Computed properties of Ba2SrRuSe6 (R-3)

This crystal was modelled from Ba2SrRuO6 (R-3; itself a constructed crystal) by replacing O by Se.

PBEsol: plane-wave DFT (our DFT code), gave the structure
HSE06: hybrid DFT (our DFT code), relaxed for itself
MACE-MPA-0: machine-learned potential, relaxed for itself

Computing times, on virtual CPUs of a shared AMD EPYC server
Method | k-points | One run
PBEsol (our DFT code) | 6×6×6 | 2.5 min on 1 CPU
SCAN+rVV10 (VASP) | 6×6×6 | not given
r2SCAN (our DFT code) | 6×6×6 | 73 s on 2 CPUs
HISS (our DFT code) | 6×6×6 | 5.1 min on 16 CPUs
HSE06 (our DFT code) | 6×6×6 | 5.2 min on 16 CPUs
MACE-MPA-0 | n/a | under 1 s on 1 CPU
PBEsol+DMFT (w2dynamics) | 6×6×6 | not given
One run is the wall time to compute the 10-atom cell from scratch, at fixed geometry with those k-points, plus any analysis of its bands, orbitals and charges, which differs between methods. DMFT's k-points and times are for primitive cells, which can have fewer atoms, and one run covers its bands and all the iterations of its loop.

A machine-learned potential finds that this structure, once disturbed, distorts and gains at least 86 meV per atom. HSE06 tends to make a metal's bands too wide and its moments too large, so a GGA is often nearer to measurement. The density of states is a broadened average over interpolated bands, and can be 20% or more from the value at the Fermi level itself. Bulk Ba2SrRuSe6 was computed with parallel spins. At its relaxed geometry under PBEsol, the lower of two antiparallel starts ends within 15 meV per magnetic atom, so the true order is left open.

The crystal is trigonal (R-3). Its primitive cell in extended XYZ format, in Å:
10
Lattice="3.9124 2.2588 5.2422 -3.9124 2.2588 5.2422 0 -4.5177 5.2422" pbc="T T T"
Se -1.374 -1.583 9.189
Se 1.374 1.583 6.538
Se 2.058 -0.398 9.189
Se -2.058 0.398 6.538
Se -0.684 1.981 9.189
Se 0.684 -1.981 6.538
Sr 0 0 0
Ru 0 0 7.863
Ba 0 0 4.015
Ba 0 0 11.712

Property | Method and value
Formation energy (eV/atom) | PBEsol gives −1.056, MACE-MPA-0 gives −1.111
Spin moment per atom (μB) | PBEsol gives 0.21, HSE06 gives 0.40
Volume per atom (Å³) | PBEsol gives 27.80, MACE-MPA-0 gives 29.88
Density of states at E_F (states/eV per atom) | PBEsol gives 0.85, HSE06 gives 0.41
Highest phonon at Γ (cm⁻¹) | PBEsol gives 221, MACE-MPA-0 gives 208

It has no band gap in PBEsol, and the states at the Fermi level are mainly Se p and Ru d. It has none in HISS or HSE06 either. Dynamical mean-field theory (PBEsol+DMFT in w2dynamics; U = 4.8 eV and J = 0.62 eV on Ru d; a static U of 3 eV on Se p) describes the paramagnet at 600 K. Such results depend on U and J, and some true Mott insulators stay metals. The paramagnet is a bad metal, in which d electrons of Ru scatter too strongly to form quasiparticles, so it has no mass enhancement. It has unscreened d moments of up to 1.8 μB.

At 0 K, PBEsol finds it unstable, with imaginary vibration at the zone centre (down to 119i cm⁻¹).